Relaxed structures from a DFT study of the fcc Cu(111) / about 10 Å of melt-quenched W2B / fcc Cu(111) junction

They can include metastable forms and reference structures, such as a clean host or a free molecule. Learned potentials proposed many of the starting structures, and made any amorphous part.

One of the parted halves (B20Cu84W40), relaxed in r2SCAN with the first 28 atoms held:
144
Lattice="8.7585 0 0 2.1896 8.8493 0 0 0 42" pbc="T T F"
Cu 0.694 0.212 33.072
Cu 5.074 0.212 33.072
Cu 2.884 1.476 33.072
Cu 7.263 1.476 33.072
Cu 0.694 2.74 33.072
Cu 5.074 2.74 33.072
Cu 2.884 4.004 33.072
Cu 7.263 4.004 33.072
Cu 5.074 5.268 33.072
Cu 9.453 5.268 33.072
Cu 2.884 6.533 33.072
Cu 7.263 6.533 33.072
Cu 5.074 7.797 33.072
Cu 9.453 7.797 33.072
Cu 3.614 0.212 35.136
Cu 7.993 0.212 35.136
Cu 1.424 1.476 35.136
Cu 5.803 1.476 35.136
Cu 3.614 2.74 35.136
Cu 7.993 2.74 35.136
Cu 1.424 4.004 35.136
Cu 5.803 4.004 35.136
Cu 3.614 5.268 35.136
Cu 7.993 5.268 35.136
Cu 5.803 6.533 35.136
Cu 10.183 6.533 35.136
Cu 3.614 7.797 35.136
Cu 7.993 7.797 35.136
Cu 5.759 7.72 14.04
Cu 5.656 2.542 14.346
Cu 10.23 7.675 14.485
Cu 3.711 6.319 14.643
Cu 1.519 0.139 14.786
Cu 5.59 0.057 14.799
Cu 7.694 1.309 14.9
Cu 3.518 3.775 14.889
Cu 7.846 3.757 14.942
Cu 5.841 5.244 15.04
Cu 8.002 6.468 15.004
Cu 3.587 1.322 15.209
Cu 1.22 2.665 15.681
Cu 1.459 5.39 15.763
B 0.164 0.619 16.378
W 5.701 7.536 16.463
W 5.702 3.303 16.736
W 2.982 7.459 16.73
B 3.223 2.707 16.752
W 9.234 8.133 16.764
W 3.716 4.987 17.106
W 8.047 4.975 17.12
W 5.007 0.754 17.46
W 2.083 0.927 17.531
W 7.911 2.116 17.545
B 5.889 5.516 17.497
W 1.414 3.668 18.156
W 7.298 6.974 18.728
W 10.174 6.366 18.756
B 6.044 2.267 18.857
W 3.842 2.82 18.944
W 4.514 6.631 19.002
B 3.052 4.916 19.315
W 6.479 4.377 19.389
W 6.712 0.258 19.494
W 2.869 8.674 19.569
B 1.827 1.786 19.709
W 3.519 0.113 19.869
W 8.24 2.406 20.133
B 8.809 7.143 20.268
B 2.848 6.263 20.607
B 6.149 6.354 20.649
W 1.774 3.799 20.827
B 3.193 2.06 20.931
W 5.489 2.068 21.087
W 4.447 4.753 21.121
W 8.477 5.331 21.242
W 7.434 8.054 21.73
W 10.289 7.782 21.788
W 4.447 7.389 21.866
W 1.354 1.175 21.989
B 3.654 0.791 22.141
B 7.025 0.871 22.201
W 7.793 3.068 22.712
B 5.615 3.574 22.677
W 3.433 2.968 22.921
W 6.422 5.68 22.873
W 2.207 5.497 22.956
B 8.688 6.698 23.144
B 3.143 8.006 23.527
B 8.794 8.446 23.522
W 5.419 1.455 23.873
W 8.398 0.9 24.045
W 2.831 0.488 24.349
W 8.506 4.974 24.515
W 4.275 6.416 24.629
W 6.933 7.533 24.611
W 1.442 2.922 24.686
B 3.366 4.292 24.72
W 5.654 4.04 24.816
W 10.133 7.271 24.852
B 7.804 2.859 25.046
B 3.799 2.564 25.169
B 2.02 5.198 25.262
Cu 0.693 0.173 26.505
Cu 7.176 1.417 26.469
Cu 4.999 0.212 26.748
Cu 5.1 7.815 26.725
Cu 2.784 1.531 26.798
Cu 2.96 3.996 26.84
Cu 5.068 2.669 26.945
Cu 7.274 3.981 26.863
Cu 9.522 5.251 26.948
Cu 7.356 6.457 26.857
Cu 2.871 6.557 26.919
Cu 9.296 2.651 27.011
Cu 5.12 5.347 26.995
Cu 9.344 7.9 27.081
Cu 3.618 0.237 28.865
Cu 8.057 0.271 28.907
Cu 5.85 1.433 28.887
Cu 1.447 1.463 28.939
Cu 3.64 7.823 28.876
Cu 3.621 2.734 28.955
Cu 7.959 2.738 28.999
Cu 1.441 3.982 28.959
Cu 5.804 3.998 28.96
Cu 3.599 5.271 28.972
Cu 8 5.251 28.96
Cu 5.808 6.571 28.967
Cu 10.183 6.551 28.999
Cu 7.942 7.802 29.002
Cu 2.17 0.205 30.993
Cu 6.557 0.21 31.001
Cu 4.359 1.464 30.989
Cu 8.741 1.476 31.016
Cu 2.163 2.73 31.023
Cu 6.521 2.73 31.022
Cu 4.344 3.999 31.021
Cu 8.725 4 31.026
Cu 2.147 5.261 31.028
Cu 6.527 5.27 31.013
Cu 4.334 6.535 31.007
Cu 8.716 6.531 31.026
Cu 2.17 7.805 31.001
Cu 6.522 7.808 31.029

One of the parted halves (Cu42), relaxed in r2SCAN with the first 28 atoms held:
42
Lattice="8.7585 0 0 2.1896 8.8493 0 0 0 42" pbc="T T F"
Cu 2.92 0 6.5
Cu 7.299 0 6.5
Cu 0.73 1.264 6.5
Cu 5.109 1.264 6.5
Cu 2.92 2.528 6.5
Cu 7.299 2.528 6.5
Cu 5.109 3.793 6.5
Cu 9.488 3.793 6.5
Cu 2.92 5.057 6.5
Cu 7.299 5.057 6.5
Cu 5.109 6.321 6.5
Cu 9.488 6.321 6.5
Cu 2.92 7.585 6.5
Cu 7.299 7.585 6.5
Cu 1.46 0 8.564
Cu 5.839 0 8.564
Cu 3.649 1.264 8.564
Cu 8.029 1.264 8.564
Cu 1.46 2.528 8.564
Cu 5.839 2.528 8.564
Cu 3.649 3.793 8.564
Cu 8.029 3.793 8.564
Cu 1.46 5.057 8.564
Cu 5.839 5.057 8.564
Cu 3.649 6.321 8.564
Cu 8.029 6.321 8.564
Cu 5.839 7.585 8.564
Cu 10.218 7.585 8.564
Cu 4.375 0.012 10.598
Cu 8.754 0.012 10.598
Cu 2.185 1.276 10.598
Cu 6.564 1.276 10.599
Cu 4.375 2.541 10.598
Cu 8.754 2.54 10.598
Cu 2.185 3.805 10.598
Cu 6.564 3.804 10.599
Cu 4.374 5.068 10.598
Cu 8.753 5.069 10.599
Cu 2.184 6.333 10.598
Cu 6.564 6.333 10.599
Cu 4.374 7.597 10.598
Cu 8.753 7.597 10.598

One of the parted halves (B20Cu98W40), relaxed in r2SCAN with the first 28 atoms held:
158
Lattice="8.7585 0 0 2.1896 8.8493 0 0 0 42" pbc="T T F"
Cu 0.423 0.022 33.184
Cu 4.802 0.022 33.184
Cu 2.613 1.286 33.184
Cu 6.992 1.286 33.184
Cu 4.802 2.551 33.184
Cu 9.182 2.551 33.184
Cu 2.613 3.815 33.184
Cu 6.992 3.815 33.184
Cu 4.802 5.079 33.184
Cu 9.182 5.079 33.184
Cu 2.613 6.343 33.184
Cu 6.992 6.343 33.184
Cu 4.802 7.607 33.184
Cu 9.182 7.607 33.184
Cu 3.343 0.022 35.249
Cu 7.722 0.022 35.249
Cu 1.153 1.286 35.249
Cu 5.532 1.286 35.249
Cu 3.343 2.551 35.249
Cu 7.722 2.551 35.249
Cu 1.153 3.815 35.249
Cu 5.532 3.815 35.249
Cu 3.343 5.079 35.249
Cu 7.722 5.079 35.249
Cu 5.532 6.343 35.249
Cu 9.912 6.343 35.249
Cu 3.343 7.607 35.249
Cu 7.722 7.607 35.249
Cu 5.08 8.798 12.62
Cu 0.703 1.261 12.663
Cu 7.249 2.495 12.711
Cu 9.496 3.792 12.69
Cu 2.863 4.998 12.743
Cu 7.227 5.033 12.691
Cu 5.045 6.252 12.654
Cu 2.855 7.544 12.693
Cu 7.29 7.564 12.686
Cu 5.111 1.198 12.832
Cu 2.898 2.463 12.778
Cu 5.054 3.707 12.803
Cu 9.441 6.32 12.798
Cu 9.495 8.804 12.756
Cu 8.083 3.809 14.61
Cu 5.798 7.535 14.635
Cu 3.615 8.839 14.628
Cu 8.039 1.241 14.737
Cu 3.555 6.297 14.677
Cu 3.602 1.123 14.783
Cu 1.449 2.54 14.807
Cu 5.687 4.987 14.782
Cu 7.864 6.271 14.779
Cu 8.17 8.742 14.837
Cu 5.845 2.461 14.942
Cu 3.526 3.745 14.85
Cu 1.383 5.295 14.884
Cu 10.403 7.859 15.727
B 8.454 2.538 16.246
B 6.308 6.272 16.372
W 4.257 7.503 16.795
W 6.972 4.084 16.893
B 2.296 6.116 16.914
W 4.114 2.33 16.962
W 6.76 8.545 16.97
W 1.23 1.178 17.123
W 1.323 3.992 17.102
W 4.248 4.932 17.238
W 8.739 6.419 17.193
W 6.842 1.096 17.336
B 8.377 2.631 17.967
W 2.05 7.962 18.387
W 6.402 6.231 18.664
B 4.795 1.285 18.785
W 2.729 0.149 19.025
B 4.119 6.735 19.018
W 5.926 3.202 19.211
W 2.942 2.811 19.272
B 8.94 6.599 19.316
W 8.395 4.349 19.367
B 4.362 4.886 19.351
W 2.145 5.42 19.392
W 8.35 8.673 19.719
W 8.653 1.46 19.863
B 6.532 5.149 20.661
W 5.794 7.363 20.847
W 3.075 7.711 20.909
B 2.049 1.193 21.068
W 4.589 1.507 21.268
W 1.14 3.479 21.311
W 4.32 4.419 21.445
W 8.634 6.15 21.428
B 6.885 1.185 21.467
W 7.164 3.408 21.86
B 4.152 6.484 22.497
B 10.093 7.608 22.537
W 0.256 1 22.622
W 7.991 8.346 22.804
W 2.104 5.498 22.855
W 6.257 5.827 22.905
W 5.084 8.57 22.909
W 2.773 2.497 23.01
B 2.987 7.666 23.185
W 6.828 1.77 23.882
B 7.127 4.075 24.104
W 4.854 3.73 24.219
W 9.357 3.352 24.39
W 8.364 5.907 24.545
B 2.752 4.262 24.698
W 10.208 7.914 24.74
W 4.525 1.208 24.815
W 4.019 6.416 24.778
W 1.789 0.525 25.004
B 8.514 1.309 25.133
W 6.424 7.59 25.118
B 6.146 5.327 25.161
B 1.73 5.57 25.202
B 2.759 2.61 25.297
Cu 7.108 3.646 26.225
Cu 6.895 1.126 26.588
Cu 9.287 2.42 26.87
Cu 2.706 3.923 26.893
Cu 9.206 4.916 26.908
Cu 4.883 5.095 26.913
Cu 4.958 2.627 27.001
Cu 2.539 6.412 26.987
Cu 8.991 7.461 26.976
Cu 2.797 1.407 27.145
Cu 7.026 6.103 27.096
Cu 4.712 7.691 27.1
Cu 2.474 8.838 27.072
Cu 4.802 0.02 27.216
Cu 7.713 2.528 28.8
Cu 7.626 -0.001 29.015
Cu 1.151 1.276 29.049
Cu 1.199 3.768 28.991
Cu 5.599 3.873 29.017
Cu 3.363 5.111 28.999
Cu 9.888 6.303 29.049
Cu 5.552 1.332 29.085
Cu 3.411 2.63 29.113
Cu 7.779 5.001 29.075
Cu 5.522 6.359 29.076
Cu 7.69 7.542 29.135
Cu 3.283 7.62 29.12
Cu 3.323 0.043 29.173
Cu 6.246 0.018 31.131
Cu 8.429 1.278 31.07
Cu 1.89 2.54 31.122
Cu 6.287 2.57 31.093
Cu 4.1 3.84 31.132
Cu 8.472 3.775 31.091
Cu 1.896 5.057 31.103
Cu 6.282 5.084 31.121
Cu 4.065 6.34 31.127
Cu 8.459 6.316 31.146
Cu 10.61 7.601 31.131
Cu 1.857 0.023 31.159
Cu 4.081 1.303 31.151
Cu 6.248 7.602 31.168
